Crystal record: HfTi4S10 (P-3m1)

This crystal was built from HfTi4Te10 (P-3m1; itself a constructed crystal) by replacing Te by S.

We optimised the atoms and lattice with plane-wave r2SCAN+D3(BJ) in VASP, keeping the symmetry. We then ran the hybrid HSE06+D3(BJ) (VASP) and the hybrid HSE12 (VASP) on the result. For comparison we relaxed it with rev-vdW-DF2 (Quantum ESPRESSO).

Computing times, on virtual CPUs of a shared Intel Xeon server
Method | k-points | One run
r2SCAN+D3(BJ) (VASP) | 10×10×1 | not given
r2SCAN+D3(BJ) (GPAW) | 10×10×1 | 2.7 min on 8 CPUs
rev-vdW-DF2 (Quantum ESPRESSO) | 10×10×1 | not given
r2SCAN+rVV10 (VASP) | 10×10×1 | not given
HSE06+D3(BJ) (VASP) | 10×10×1 | not given
HSE12 (VASP) | 6×6×1 | not given
One run is the wall time to compute the 15-atom cell from scratch, at fixed geometry with those k-points, plus any analysis of its bands, orbitals and charges, which differs between methods. HSE06+D3(BJ) (VASP) takes its exact exchange from every second k-point along each axis.

The formation energy's elemental references include the S8 molecule. HSE12 is a refit of the screened hybrid HSE06, with more exact exchange. The density of states is a broadened average over interpolated bands, and can be 20% or more from the value at the Fermi level itself.

The crystal is trigonal (P-3m1). Its primitive cell in POSCAR format:
HfTi4S10
1.0
3.454 0 0
-1.727 2.9912 0
0 0 28.5695
Ti S Hf
4 10 1
Direct
0 0 0.2034
0 0 0.7966
0 0 0.4011
0 0 0.5989
0.3333 0.6667 0.0527
0.6667 0.3333 0.9473
0.3333 0.6667 0.2519
0.6667 0.3333 0.7481
0.3333 0.6667 0.4496
0.6667 0.3333 0.5504
0.3333 0.6667 0.6474
0.6667 0.3333 0.3526
0.3333 0.6667 0.8451
0.6667 0.3333 0.1549
0 0 0

Property | Method and value
Band gap (eV) | r2SCAN+D3(BJ) gives 0.32, HSE06+D3(BJ) gives 0.87, rev-vdW-DF2 gives 0.00, HSE12 gives 1.09
Formation energy (eV/atom) | r2SCAN+D3(BJ) gives −1.627, rev-vdW-DF2 gives −1.514
Volume per atom (Å³) | r2SCAN+D3(BJ) gives 19.68, rev-vdW-DF2 gives 19.50
Density of states within 0.4 eV of E_F (states/eV per atom) | rev-vdW-DF2 gives 0.23

In r2SCAN+D3(BJ) the gap is indirect; the valence edge is mainly S p; the conduction edge is mainly Ti d.